Relaxed surfaces of NbVGeC (P63mc)

Miller indices refer to the conventional cell with roughly a = 3.1 Å, c = 12.4 Å. A slab's termination, or an adsorbate's site, needn't be the most stable one. Unless it was free, the lattice is the bulk crystal's, which may come from another functional.

A (10-10) slab (8 C, 8 Ge, 8 Nb and 8 V atoms), relaxed in r2SCAN:
32
Lattice="3.137 0 0 0 12.2682 0 0 0 26.5525" pbc="T T F"
Ge 1.569 9.386 7.43
Nb 0 7.406 8.459
V 0 11.15 8.492
C 1.569 0.002 9.121
C 1.569 6.153 9.191
Nb 0 1.155 10.083
V 0 5.263 10.192
Ge 0 9.395 10.154
Ge 1.569 3.277 10.762
V 1.569 11.225 11.04
Nb 1.569 7.405 11.09
C 0 0.006 11.897
C 0 6.162 11.982
Nb 1.569 1.268 12.772
V 1.569 5.141 12.873
Ge 1.569 9.425 12.881
Ge 0 3.291 13.671
V 0 11.275 13.679
Nb 0 7.402 13.781
C 1.569 0.027 14.57
C 1.569 6.14 14.656
Nb 0 1.271 15.463
V 0 5.091 15.512
Ge 0 9.411 15.791
Ge 1.569 3.261 16.399
V 1.569 11.397 16.36
Nb 1.569 7.289 16.47
C 0 0.019 17.361
C 0 6.136 17.432
Nb 1.569 1.272 18.093
V 1.569 5.016 18.06
Ge 0 3.252 19.122

A (0001) slab (2 C, 2 Ge, 2 Nb and 2 V atoms), relaxed in r2SCAN with the first 3 atoms held:
8
Lattice="3.137 0 0 -1.5685 2.7167 0 0 0 25.1954" pbc="T T F"
Ge 1.569 0.906 11.671
V 0 1.811 13.524
C 0 0 14.519
V 1.569 0.906 7.444
C 0 0 8.325
Nb 0 1.811 9.616
Nb 1.569 0.906 15.741
Ge 0 1.811 18.009

A (10-11) slab (8 C, 8 Ge, 8 Nb and 8 V atoms), relaxed in r2SCAN with the first 13 atoms held:
32
Lattice="3.137 0 0 1.5685 12.5654 0 0 0 26.2721" pbc="T T F"
C 3.137 4.813 11.1
V 1.569 10.026 11.327
V 1.569 3.646 11.769
Ge 3.137 1.641 12.253
C 3.137 10.802 12.426
Ge 1.569 7.826 12.695
Nb 3.137 5.625 13.135
Nb 1.569 11.81 13.577
C 1.569 4.225 13.753
V 3.137 9.439 13.98
V 3.137 3.058 14.422
Ge 1.569 1.054 14.905
C 1.569 10.214 15.079
Ge 1.569 8.943 7.484
Nb 3.137 6.765 7.983
C 1.569 5.362 8.432
V 3.137 10.494 8.874
V 3.137 4.26 9.191
Ge 1.569 2.164 9.432
C 1.569 11.444 9.716
Ge 3.137 8.386 10.055
Nb 1.569 6.226 10.522
Nb 3.137 12.407 10.867
Ge 3.137 7.169 15.542
Nb 1.569 4.951 15.796
Nb 3.137 11.312 16.211
C 3.137 3.633 16.522
V 1.569 8.949 16.578
V 1.569 2.413 16.859
C 3.137 9.645 17.746
Ge 3.137 0.545 17.964
Nb 1.569 10.652 18.711

A (20-21) slab (16 C, 16 Ge, 16 Nb and 16 V atoms), relaxed in r2SCAN with the first 28 atoms held:
64
Lattice="3.137 0 0 1.5685 24.6864 0 0 0 27.3801" pbc="T T F"
Ge 3.137 21.157 11.44
C 3.137 5.497 11.529
Ge 1.569 14.961 11.665
Nb 1.569 0.526 11.889
Nb 1.569 19.016 12.114
C 3.137 11.594 12.204
V 1.569 4.409 12.319
V 1.569 22.899 12.544
Ge 1.569 8.664 12.79
C 3.137 17.691 12.879
Ge 3.137 2.468 13.016
Nb 1.569 12.72 13.24
Nb 3.137 6.523 13.465
C 3.137 23.788 13.554
V 1.569 16.603 13.669
V 3.137 10.406 13.894
Ge 1.569 20.858 14.141
C 1.569 5.198 14.229
Ge 3.137 14.662 14.366
Nb 3.137 0.227 14.59
Nb 3.137 18.717 14.815
C 1.569 11.295 14.904
V 3.137 4.11 15.02
V 3.137 22.6 15.245
Ge 3.137 8.365 15.491
C 1.569 17.392 15.579
Ge 1.569 2.169 15.716
Nb 3.137 12.421 15.94
Ge 1.569 9.231 7.504
Nb 3.137 7.103 8.221
V 3.137 10.927 8.723
C 1.569 5.756 8.82
Ge 1.569 21.427 8.857
C 1.569 11.977 9.461
Nb 3.137 19.288 9.558
V 3.137 4.742 9.694
Ge 3.137 8.937 10.103
C 1.569 17.937 10.127
V 3.137 23.134 10.06
Ge 1.569 2.678 10.171
Nb 3.137 12.983 10.57
Nb 1.569 6.844 10.802
C 1.569 24.15 10.817
V 3.137 16.951 11.029
V 1.569 10.681 11.22
Nb 1.569 6.188 16.152
C 1.569 23.538 16.249
V 3.137 16.269 16.346
V 1.569 10.163 16.541
C 3.137 4.953 17.018
Ge 3.137 20.52 17.036
Ge 1.569 14.321 17.059
Nb 1.569 0.036 17.265
V 1.569 3.766 17.491
Nb 1.569 18.336 17.505
C 3.137 10.929 17.641
V 1.569 22.419 17.87
C 3.137 17.111 18.367
Nb 1.569 12.11 18.509
Ge 3.137 2.03 18.803
V 1.569 15.935 18.858
C 3.137 23.227 18.964
Ge 3.137 14.02 19.68
Nb 1.569 24.344 19.806

A (20-23) slab (18 C, 18 Ge, 18 Nb and 18 V atoms), relaxed in r2SCAN with the first 25 atoms held:
72
Lattice="3.137 0 0 1.5685 25.8547 0 0 0 27.6682" pbc="T T F"
C 1.569 16.606 11.94
Ge 1.569 6.941 12.546
V 3.137 15.377 12.486
Nb 1.569 24.168 12.544
C 3.137 9.928 12.585
V 3.137 21.769 12.701
Nb 3.137 4.706 12.758
Ge 1.569 13.333 12.761
C 1.569 3.251 13.229
V 3.137 2.021 13.775
Nb 1.569 10.813 13.833
Ge 3.137 19.44 13.836
C 1.569 22.428 13.874
V 3.137 8.414 13.99
Nb 1.569 17.205 14.048
Ge 3.137 25.832 14.05
C 3.137 15.75 14.518
Ge 3.137 6.084 15.125
V 1.569 14.52 15.064
Nb 3.137 23.312 15.122
C 1.569 9.072 15.163
Nb 1.569 3.85 15.337
Ge 3.137 12.477 15.34
V 1.569 20.913 15.279
C 3.137 2.394 15.807
Ge 1.569 8.558 7.498
Nb 3.137 6.338 7.778
V 3.137 23.291 7.874
C 1.569 4.899 8.078
Ge 3.137 20.938 8.223
Ge 1.569 1.627 8.739
V 3.137 3.731 8.724
C 1.569 24.162 8.652
V 3.137 9.957 9.039
Nb 1.569 18.85 9.053
C 3.137 17.416 9.356
Nb 3.137 25.018 9.911
Ge 3.137 7.743 9.997
C 1.569 10.822 9.969
Ge 3.137 14.137 10.024
V 1.569 16.249 9.996
V 1.569 22.6 10.146
Nb 1.569 5.546 10.245
C 3.137 4.077 10.688
V 1.569 2.841 11.237
Nb 3.137 11.679 11.197
Ge 1.569 20.33 11.176
C 3.137 23.283 11.292
Ge 3.137 0.832 11.399
V 1.569 9.248 11.442
Nb 3.137 18.084 11.526
V 1.569 1.151 16.288
Nb 3.137 10.008 16.385
C 3.137 21.615 16.46
V 1.569 7.559 16.565
Nb 3.137 16.26 16.626
Ge 1.569 18.505 16.601
Ge 1.569 24.945 16.596
C 1.569 14.87 17.213
V 3.137 13.617 17.423
C 3.137 8.216 17.736
Nb 1.569 22.555 17.7
Ge 1.569 5.215 17.85
V 3.137 20.184 17.822
Nb 3.137 2.948 17.89
Ge 1.569 11.62 18.325
C 1.569 1.537 18.437
V 3.137 0.28 18.659
Nb 1.569 9.091 18.817
C 1.569 20.744 19.058
Ge 3.137 24.189 19.618
Nb 3.137 21.662 20.111
